Relaxed structures: Ia-3 Y2O3(110) on Fm-3m BaF2(110)

2 cells of Y2O3(110) on 6 of BaF2(110), with [001] along [1-1-1]; the film is strained by +0.7% and +0.7% in the plane and −0.5% along its normal. The learned potential PET-MAD placed the film on the substrate, for up to three pairs of terminations. DFT then relaxed up to 6 Å on each side of the interface, with the rest of the substrate held and the rest of the film rigid, and the same atoms of each slab alone.

The strained slab of Ia-3 Y2O3(110) alone (120 O and 80 Y atoms), relaxed in r2SCAN+rVV10:
200
Lattice="8.7048 6.1552 0 -8.7048 12.3104 0 0 0 30.24" pbc="T T F"
O -0.306 1.098 6.631
O -2.449 3.924 6.567
O -0.306 10.33 6.631
O -2.449 13.157 6.567
O 3.585 3.552 6.808
Y -0.545 8.162 6.771
O 3.585 12.785 6.808
Y -0.545 17.395 6.771
O -0.027 5.993 6.86
Y 6.22 7.931 6.945
Y -2.485 11.009 6.945
O -0.027 15.226 6.86
Y 1.86 4.817 6.97
Y 1.86 14.05 6.97
O 4.061 8.432 7.149
Y 4.243 10.708 7.121
O -4.644 11.509 7.149
Y -4.462 13.786 7.121
O 6.166 5.595 7.189
O -2.539 8.673 7.189
Y -1.264 4.666 8.279
Y -1.264 13.899 8.279
O 2.912 5.855 8.491
O -5.793 8.932 8.491
O 0.887 3.78 8.553
Y 4.801 4.571 8.579
Y -3.903 7.649 8.579
O 0.561 8.443 8.564
O -8.144 11.52 8.564
O 0.887 13.013 8.553
Y 0.495 1.537 8.659
Y 0.495 10.77 8.659
O -1.658 2.43 8.849
O -3.321 5.463 8.802
O 2.703 10.399 8.794
O -1.658 11.662 8.849
O -6.002 13.476 8.794
O -3.322 14.696 8.802
Y 2.813 8.104 8.901
Y -5.891 11.181 8.902
O 6.179 5.452 10.205
O -2.526 8.53 10.205
Y 1.684 5.018 10.329
O -0.569 5.616 10.28
Y 1.684 14.251 10.329
O -0.569 14.849 10.28
O 4.345 8.683 10.463
Y 4.015 10.957 10.544
O -4.359 11.761 10.463
Y -4.689 14.034 10.544
O 3.68 3.989 10.598
Y -0.354 7.874 10.559
O 3.68 13.222 10.598
Y -0.355 17.107 10.559
O -0.122 0.906 10.774
Y 6.33 7.663 10.773
O -0.122 10.139 10.774
Y -2.375 10.741 10.773
O 1.83 7.191 10.857
O -6.874 10.268 10.857
O 1.013 4.115 12.234
Y 5.234 4.597 12.154
Y -3.471 7.674 12.154
O 2.64 10.274 12.228
O 1.013 13.348 12.234
O -6.065 13.352 12.228
O -3.383 5.335 12.315
O -3.383 14.568 12.315
Y -1.158 4.992 12.393
Y 3.201 8.074 12.392
Y -5.503 11.152 12.392
Y -1.158 14.225 12.393
O -1.576 2.779 12.471
O -1.576 12.012 12.471
Y 0.599 1.916 12.631
O 5.089 6.81 12.556
O -1.261 7.328 12.551
O -3.616 9.887 12.556
Y 0.599 11.149 12.631
O -1.261 16.561 12.551
O 1.92 7.064 13.937
O -6.785 10.142 13.937
O 4.034 4.25 14.017
O -4.671 7.328 14.017
Y 3.861 11.146 14.015
Y -4.844 14.223 14.015
O 8.211 6.809 14.17
O -0.494 9.886 14.17
Y 1.829 4.793 14.253
Y 6.179 7.871 14.254
O 4.15 8.933 14.34
Y -2.525 10.949 14.254
O -4.555 12.011 14.34
Y 1.829 14.026 14.253
O -0.376 5.335 14.491
Y -0.202 7.673 14.493
O -0.376 14.568 14.491
Y -0.202 16.906 14.493
O 1.738 2.524 14.57
O 1.738 11.756 14.57
Y 3.055 7.67 15.877
Y -5.65 10.748 15.877
O -1.431 2.777 15.952
O 5.234 6.807 16.038
O -3.471 9.884 16.038
O 4.919 11.492 15.958
O -1.431 12.01 15.952
O -3.786 14.569 15.958
Y 0.456 1.515 16.116
Y 4.814 4.595 16.116
Y -3.891 7.672 16.116
Y 0.456 10.748 16.116
O -1.664 7.33 16.194
O -1.664 16.563 16.194
O 2.643 5.471 16.275
O 1.017 8.546 16.28
O -7.688 11.624 16.28
O 2.643 14.704 16.275
Y -1.575 4.992 16.355
Y -1.575 14.225 16.355
O 1.834 2.386 17.661
Y 6.043 8.074 17.738
O 3.781 8.688 17.741
Y -2.661 11.151 17.738
O 1.834 11.619 17.661
O -4.924 11.765 17.741
O -0.025 5.604 17.895
O -0.025 14.837 17.895
Y -0.348 7.873 17.979
Y 4.006 10.948 17.978
Y -4.699 14.025 17.978
Y -0.348 17.106 17.979
O 8.034 7.063 18.064
O -0.671 10.141 18.064
O 4.229 3.976 18.215
Y 1.966 4.59 18.217
O -4.476 7.053 18.215
Y 1.966 13.823 18.217
O -2.529 4.123 18.296
O -2.528 13.356 18.296
Y 0.899 1.527 19.6
Y 0.899 10.76 19.6
O -1.737 7.19 19.659
O 5.355 7.167 19.672
O -3.349 10.245 19.672
O -1.737 16.423 19.659
Y -1.142 4.978 19.834
Y 3.19 8.069 19.816
O 0.973 8.398 19.757
Y -5.515 11.147 19.816
O -7.732 11.476 19.757
Y -1.142 14.211 19.834
O 2.775 5.859 19.91
O -5.93 8.936 19.91
O 0.746 3.738 19.996
Y 4.928 5 20.04
Y -3.777 8.077 20.04
O 3.118 10.419 20.021
O 0.746 12.971 19.996
O -5.587 13.497 20.021
O -0.352 1.138 21.4
O -2.422 3.932 21.4
O -0.352 10.371 21.4
O -2.422 13.165 21.4
Y -0.507 8.028 21.457
Y -0.507 17.261 21.457
O 3.844 3.748 21.641
O 3.844 12.981 21.641
Y 6.162 7.842 21.741
Y -2.543 10.919 21.741
Y 1.784 4.825 21.803
O -0.236 5.841 21.772
Y 1.784 14.058 21.803
O -0.236 15.074 21.772
O 3.942 8.394 21.921
O -4.763 11.472 21.921
Y 4.136 10.758 22.049
Y -4.569 13.836 22.049
O 6.076 5.569 22.058
O -2.628 8.647 22.058
Y -1.333 4.451 23.248
Y -1.333 13.684 23.248
O 0.763 3.635 23.269
O 0.58 8.409 23.329
O 0.763 12.868 23.269
O 0.58 17.642 23.329
Y 0.428 1.518 23.411
Y 4.779 4.558 23.404
O 3.041 5.904 23.448
Y -3.926 7.636 23.404
O -5.664 8.982 23.448
Y 0.428 10.751 23.411
O -3.157 5.642 23.642
Y 2.631 8.084 23.605
O 2.645 10.281 23.565
Y -6.074 11.162 23.605
O -6.06 13.359 23.565
O -3.157 14.875 23.642
O 7.027 8.447 23.673
O -1.677 11.525 23.673
